Relaxed structures: P-6m2 TaN(10-10) on Fd-3m PrMg2(100)

9 cells of TaN(10-10) on 2 of PrMg2(100), with [1-210] along [001]; the film is strained by +0.5% and −1.2% in the plane and +0.3% along its normal. The learned potential PET-MAD placed the film on the substrate, for up to three pairs of terminations. DFT then relaxed up to 6 Å on each side of the interface, with the rest of the substrate held and the rest of the film rigid, and the same atoms of each slab alone.

The interface (24 Mg, 45 N, 12 Pr and 45 Ta atoms), relaxed in r2SCAN+rVV10:
126
Lattice="6.1441 6.1441 0 -6.1441 6.1441 0 0 0 38.4" pbc="T T F"
Pr -6.138 6.138 7.057
Pr 0.006 6.138 7.057
Mg -1.557 3.068 7.828
Mg 1.548 3.069 7.825
Mg -1.557 9.212 7.828
Mg 1.548 9.213 7.825
Pr -3.073 6.138 8.887
Pr 3.071 6.138 8.887
Mg 0.001 1.532 10.034
Mg 0.004 4.61 10.036
Mg 0.001 7.677 10.034
Mg 0.004 10.754 10.036
Pr -3.075 3.075 11.118
Pr 3.069 3.075 11.118
Mg -4.608 6.144 12.207
Mg -1.536 6.144 12.207
Mg 1.536 6.144 12.207
Mg 4.608 6.144 12.207
Pr 0 3.072 13.293
Pr 0 9.216 13.293
Mg -3.068 4.628 14.389
Mg 3.069 4.587 14.434
Mg 3.071 7.667 14.447
Mg -3.069 7.652 14.455
Pr 0.05 6.142 15.544
Pr 6.091 6.138 15.55
Mg -1.546 3.173 16.515
Mg 1.553 9.33 16.516
Mg 1.516 2.999 16.575
Mg -1.505 9.152 16.57
Pr 3.072 5.903 17.996
Pr -3.032 6.397 18.283
Mg -0.347 1.489 18.541
Mg 0.341 7.649 18.538
Mg 0.009 4.655 18.66
Mg 0.001 10.814 18.651
N -5.102 5.667 20.434
N -1.084 5.679 20.421
N -1.044 1.597 20.497
N 0.974 3.666 20.459
N 3.054 5.696 20.455
N -3.097 7.695 20.482
N 1.001 7.734 20.501
N -1.008 9.816 20.457
N -3.093 3.644 20.566
Ta 1.025 1.596 21.21
Ta -1.066 3.633 21.226
Ta 3.054 3.637 21.154
Ta 1.015 5.697 21.212
Ta 5.095 5.694 21.212
Ta -1.07 7.733 21.201
Ta 3.054 7.756 21.208
Ta 1.025 9.771 21.231
Ta -3.101 5.652 21.285
N -0.015 2.615 22.917
N -2.055 4.659 22.944
N 2.033 4.661 22.897
N -4.122 6.714 22.931
N -0.025 6.709 22.909
N 4.075 6.711 22.913
N 2.025 8.748 22.931
N -2.071 8.764 22.896
N -0.02 10.808 22.918
Ta -0.02 0.566 23.765
Ta -2.066 2.611 23.772
Ta 2.03 2.617 23.755
Ta -4.119 4.659 23.782
Ta -0.015 4.662 23.768
Ta 4.076 4.662 23.754
Ta -2.063 6.715 23.774
Ta 2.027 6.707 23.763
Ta -0.023 8.758 23.766
N -1.043 1.59 25.465
N -3.091 3.638 25.465
N 1.005 3.638 25.465
N -5.139 5.686 25.465
N -1.043 5.686 25.465
N 3.053 5.686 25.465
N -3.091 7.734 25.465
N 1.005 7.735 25.465
N -1.043 9.783 25.465
Ta 1.003 1.589 26.315
Ta -1.045 3.637 26.315
Ta 3.051 3.637 26.315
Ta -3.093 5.685 26.315
Ta 1.003 5.685 26.315
Ta 5.099 5.685 26.315
Ta -1.045 7.733 26.315
Ta 3.051 7.733 26.315
Ta 1.003 9.781 26.315
N -0.02 2.613 28.001
N -2.068 4.661 28.001
N 2.028 4.661 28.001
N -4.116 6.709 28.001
N -0.02 6.709 28.001
N 4.076 6.709 28.001
N -2.068 8.757 28.001
N 2.028 8.757 28.001
N -0.02 10.805 28.001
Ta -0.018 0.564 28.853
Ta -2.066 2.612 28.853
Ta 2.03 2.612 28.853
Ta -4.114 4.66 28.853
Ta -0.018 4.66 28.853
Ta 4.078 4.66 28.853
Ta -2.066 6.708 28.853
Ta 2.03 6.708 28.853
Ta -0.018 8.756 28.853
N -1.039 1.591 30.538
N -3.087 3.639 30.538
N 1.009 3.639 30.538
N -5.135 5.687 30.538
N -1.039 5.687 30.538
N 3.057 5.687 30.538
N -3.087 7.735 30.538
N 1.009 7.735 30.538
N -1.039 9.783 30.538
Ta 1.009 1.592 31.381
Ta -1.039 3.64 31.381
Ta 3.057 3.64 31.381
Ta -3.087 5.688 31.381
Ta 1.009 5.688 31.381
Ta 5.105 5.688 31.381
Ta -1.039 7.736 31.381
Ta 3.057 7.736 31.381
Ta 1.009 9.784 31.381

The strained slab of P-6m2 TaN(10-10) alone (45 N and 45 Ta atoms), relaxed in r2SCAN+rVV10:
90
Lattice="6.1441 6.1441 0 -6.1441 6.1441 0 0 0 24" pbc="T T F"
N -1.043 1.582 6.592
N -3.091 3.63 6.592
N 1.005 3.63 6.592
N -5.139 5.678 6.593
N -1.043 5.678 6.592
N 3.053 5.678 6.592
N -3.091 7.726 6.592
N 1.005 7.726 6.592
N -1.043 9.774 6.593
Ta 1.005 1.583 7.197
Ta -1.043 3.631 7.197
Ta 3.053 3.63 7.197
Ta -3.091 5.678 7.197
Ta 1.005 5.678 7.197
Ta 5.101 5.678 7.197
Ta -1.043 7.726 7.197
Ta 3.053 7.726 7.197
Ta 1.005 9.774 7.197
N -0.019 2.607 8.958
N -2.067 4.655 8.958
N 2.029 4.655 8.958
N -4.115 6.702 8.958
N -0.019 6.703 8.958
N 4.077 6.703 8.958
N -2.067 8.751 8.958
N 2.029 8.751 8.958
N -0.019 10.799 8.958
Ta -0.019 0.559 9.799
Ta -2.067 2.607 9.799
Ta 2.029 2.607 9.799
Ta -4.115 4.655 9.799
Ta -0.019 4.655 9.799
Ta 4.077 4.655 9.799
Ta -2.067 6.703 9.799
Ta 2.029 6.703 9.799
Ta -0.019 8.751 9.799
N -1.042 1.583 11.501
N -3.09 3.631 11.501
N 1.006 3.631 11.501
N -5.138 5.679 11.501
N -1.042 5.679 11.501
N 3.054 5.679 11.501
N -3.09 7.727 11.501
N 1.006 7.727 11.501
N -1.042 9.775 11.501
Ta 1.003 1.582 12.351
Ta -1.045 3.63 12.351
Ta 3.051 3.63 12.351
Ta -3.093 5.678 12.351
Ta 1.003 5.678 12.351
Ta 5.099 5.678 12.351
Ta -1.045 7.726 12.351
Ta 3.051 7.726 12.351
Ta 1.003 9.774 12.351
N -0.02 2.606 14.037
N -2.068 4.654 14.037
N 2.028 4.654 14.037
N -4.116 6.702 14.037
N -0.02 6.702 14.037
N 4.076 6.702 14.037
N -2.068 8.75 14.037
N 2.028 8.75 14.037
N -0.02 10.798 14.037
Ta -0.017 0.557 14.889
Ta -2.065 2.605 14.889
Ta 2.031 2.605 14.889
Ta -4.113 4.653 14.889
Ta -0.017 4.653 14.889
Ta 4.079 4.653 14.889
Ta -2.065 6.701 14.889
Ta 2.031 6.701 14.889
Ta -0.017 8.749 14.889
N -1.039 1.584 16.573
N -3.087 3.632 16.573
N 1.009 3.632 16.573
N -5.135 5.68 16.573
N -1.039 5.68 16.573
N 3.057 5.68 16.573
N -3.087 7.728 16.573
N 1.009 7.728 16.573
N -1.039 9.776 16.573
Ta 1.01 1.585 17.417
Ta -1.038 3.633 17.417
Ta 3.058 3.633 17.417
Ta -3.086 5.681 17.417
Ta 1.01 5.681 17.417
Ta 5.106 5.681 17.417
Ta -1.038 7.729 17.417
Ta 3.058 7.729 17.417
Ta 1.01 9.777 17.417

The interface (24 Mg, 45 N, 12 Pr and 45 Ta atoms), relaxed in r2SCAN+rVV10:
126
Lattice="6.1441 6.1441 0 -6.1441 6.1441 0 0 0 38.4" pbc="T T F"
Mg -1.549 3.073 7.226
Mg 1.541 3.07 7.227
Mg -1.549 9.217 7.226
Mg 1.541 9.214 7.227
Pr -3.082 6.139 8.269
Pr 3.062 6.139 8.269
Mg -0.005 1.518 9.297
Mg -0.002 4.627 9.298
Mg -0.005 7.662 9.297
Mg -0.002 10.771 9.298
Pr 3.066 3.075 10.266
Pr 3.066 9.219 10.266
Mg -4.607 6.146 11.469
Mg -1.538 6.142 11.473
Mg 1.537 6.146 11.469
Mg 4.606 6.142 11.473
Pr 0 3.072 12.561
Pr 0 9.216 12.561
Mg -3.072 4.608 13.647
Mg 3.072 4.608 13.647
Mg -3.072 7.68 13.647
Mg 3.072 7.68 13.647
Pr -6.109 6.146 14.975
Pr -0.041 6.144 14.969
Mg 1.48 3.025 15.744
Mg -1.475 3.122 15.742
Mg -1.476 9.165 15.741
Mg 1.481 9.267 15.742
Pr 3.083 6.144 16.546
Mg -0.01 1.507 18.201
Mg 0.025 4.64 18.199
Pr -3.063 6.147 18.194
Mg 0.036 7.662 18.186
Mg -0.022 10.773 18.189
Pr 3.067 3.688 18.425
Pr 3.092 8.604 18.426
N -1.028 2.039 20.246
N 1.042 4.109 20.246
N 1.045 8.181 20.246
N -1.031 10.255 20.246
N -3.068 4.113 20.319
N -5.081 6.144 20.261
N -1.05 6.147 20.261
N -3.062 8.179 20.319
N 3.079 6.146 20.351
Ta 1.052 2.059 21.026
Ta -1.038 4.089 21.026
Ta 1.039 6.147 21.021
Ta 5.119 6.145 21.021
Ta -1.032 8.193 21.025
Ta 1.045 10.243 21.026
Ta -3.065 6.146 21.144
Ta 3.087 4.123 21.177
Ta 3.071 8.169 21.178
N 0.007 3.074 22.736
N 0.007 7.168 22.741
N 0.007 11.268 22.742
N -2.029 5.111 22.777
N 2.038 5.133 22.785
N -4.101 7.181 22.777
N 4.12 7.159 22.785
N -2.03 9.213 22.784
N 2.044 9.223 22.784
Ta 0.009 1.025 23.605
Ta -2.033 3.078 23.626
Ta 2.047 3.07 23.626
Ta -4.096 5.117 23.621
Ta 0.005 5.123 23.605
Ta 4.112 5.127 23.627
Ta -2.034 7.175 23.621
Ta 2.046 7.165 23.627
Ta 0.007 9.218 23.605
N -1.016 2.051 25.316
N -3.064 4.099 25.316
N 1.032 4.099 25.316
N -5.112 6.147 25.316
N -1.016 6.147 25.316
N 3.08 6.147 25.316
N -3.064 8.195 25.316
N 1.032 8.195 25.316
N -1.016 10.243 25.316
Ta 1.029 2.049 26.167
Ta -1.019 4.097 26.167
Ta 3.077 4.097 26.167
Ta -3.067 6.145 26.167
Ta 1.029 6.145 26.167
Ta 5.125 6.145 26.167
Ta -1.019 8.193 26.167
Ta 3.077 8.193 26.167
Ta 1.029 10.241 26.167
N 0.006 3.073 27.853
N -2.042 5.121 27.853
N 2.054 5.121 27.853
N -4.09 7.169 27.853
N 0.006 7.169 27.853
N 4.102 7.169 27.853
N -2.042 9.217 27.853
N 2.054 9.217 27.853
N 0.006 11.265 27.853
Ta 0.009 1.024 28.704
Ta -2.039 3.072 28.704
Ta 2.057 3.072 28.704
Ta -4.087 5.12 28.704
Ta 0.009 5.12 28.704
Ta 4.105 5.12 28.704
Ta -2.039 7.168 28.704
Ta 2.057 7.168 28.704
Ta 0.009 9.216 28.704
N -1.013 2.051 30.389
N -3.061 4.099 30.389
N 1.035 4.099 30.389
N -5.109 6.148 30.389
N -1.013 6.148 30.389
N 3.083 6.148 30.389
N -3.061 8.196 30.389
N 1.035 8.196 30.389
N -1.013 10.244 30.389
Ta 1.036 2.053 31.233
Ta -1.012 4.101 31.233
Ta 3.084 4.101 31.233
Ta -3.06 6.149 31.233
Ta 1.036 6.149 31.233
Ta 5.132 6.149 31.233
Ta -1.012 8.197 31.233
Ta 3.084 8.197 31.233
Ta 1.036 10.245 31.233

The interface (24 Mg, 45 N, 12 Pr and 45 Ta atoms), relaxed in r2SCAN+rVV10:
126
Lattice="6.1441 6.1441 0 -6.1441 6.1441 0 0 0 38.4" pbc="T T F"
Mg 1.847 3.063 6.567
Mg 1.847 9.207 6.567
Pr -3.047 6.136 7.589
Pr 3.097 6.136 7.589
Mg 0.009 1.538 8.502
Mg 0.01 4.601 8.502
Mg 0.009 7.682 8.502
Mg 0.01 10.745 8.502
Pr 3.037 3.074 9.568
Pr 3.037 9.218 9.568
Mg -4.609 6.144 10.716
Mg -1.53 6.143 10.709
Mg 1.535 6.144 10.716
Mg 4.614 6.143 10.709
Pr -0.004 3.071 11.829
Pr -0.004 9.215 11.829
Mg -3.072 4.608 12.881
Mg 3.072 4.608 12.881
Mg -3.072 7.68 12.881
Mg 3.072 7.68 12.881
Pr -0.04 6.143 13.915
Pr 6.101 6.149 13.917
Mg 1.54 9.224 15.05
Mg -1.593 3.082 15.124
Mg 1.541 3.074 15.086
Mg -1.516 9.212 15.088
Pr 3.048 6.141 16.078
Pr -3.116 6.155 16.08
Mg -0.03 1.542 17.188
Mg -0.012 4.614 17.197
Mg 0.064 7.638 17.169
Mg 0.025 10.794 17.169
Pr -2.852 9.162 18.625
Pr -3.124 3.122 18.756
Mg 1.683 6.066 19.15
Mg -4.526 6.218 19.168
N -3.59 5.076 20.848
N 0.543 0.978 20.9
N -1.573 3.058 20.892
N 0.549 5.149 20.895
N 2.552 7.182 20.858
N 2.578 3.063 20.954
N 4.608 5.06 20.962
N -1.545 7.211 20.956
N 0.552 9.205 20.996
Ta 0.51 3.066 21.587
Ta -1.529 5.117 21.584
Ta 4.618 7.143 21.59
Ta 2.587 5.093 21.681
Ta -3.553 7.178 21.67
Ta 0.501 7.182 21.657
Ta -1.502 9.21 21.691
Ta 2.547 9.198 21.735
Ta 0.505 11.233 21.656
N 1.534 2.043 23.343
N -0.505 4.085 23.317
N -2.551 6.127 23.341
N 5.638 6.139 23.349
N 3.587 4.084 23.381
N 1.543 6.135 23.356
N -0.503 8.177 23.381
N 3.602 8.17 23.357
N 1.544 10.241 23.383
Ta -0.505 2.038 24.185
Ta -2.543 4.091 24.204
Ta 1.536 4.083 24.196
Ta -4.603 6.136 24.205
Ta -0.507 6.128 24.198
Ta 3.594 6.137 24.201
Ta -2.557 8.178 24.215
Ta 1.543 8.178 24.219
Ta -0.504 10.233 24.219
N 0.52 1.014 25.903
N -1.528 3.062 25.903
N 2.568 3.062 25.903
N -3.576 5.11 25.903
N 0.52 5.11 25.903
N 4.616 5.11 25.903
N -1.528 7.158 25.903
N 2.568 7.158 25.903
N 0.52 9.206 25.903
Ta 0.517 3.06 26.753
Ta -1.531 5.108 26.753
Ta 2.565 5.108 26.753
Ta -3.579 7.156 26.753
Ta 0.517 7.156 26.753
Ta 4.613 7.156 26.753
Ta -1.531 9.204 26.753
Ta 2.565 9.204 26.753
Ta 0.517 11.252 26.753
N 1.542 2.036 28.439
N -0.506 4.084 28.439
N 3.59 4.084 28.439
N -2.554 6.132 28.439
N 1.542 6.132 28.439
N 5.638 6.132 28.439
N -0.506 8.18 28.439
N 3.59 8.18 28.439
N 1.542 10.228 28.439
Ta -0.503 2.036 29.291
Ta -2.551 4.084 29.291
Ta 1.545 4.084 29.291
Ta -4.599 6.132 29.291
Ta -0.503 6.132 29.291
Ta 3.592 6.132 29.291
Ta -2.551 8.18 29.291
Ta 1.544 8.18 29.291
Ta -0.504 10.228 29.291
N 0.523 1.015 30.976
N -1.525 3.063 30.976
N 2.571 3.063 30.976
N -3.573 5.111 30.976
N 0.523 5.111 30.976
N 4.619 5.111 30.976
N -1.525 7.159 30.976
N 2.571 7.159 30.976
N 0.523 9.207 30.976
Ta 0.523 3.064 31.819
Ta -1.525 5.112 31.819
Ta 2.572 5.112 31.819
Ta -3.572 7.16 31.819
Ta 0.523 7.16 31.819
Ta 4.62 7.16 31.819
Ta -1.524 9.208 31.819
Ta 2.571 9.208 31.819
Ta 0.524 11.256 31.819
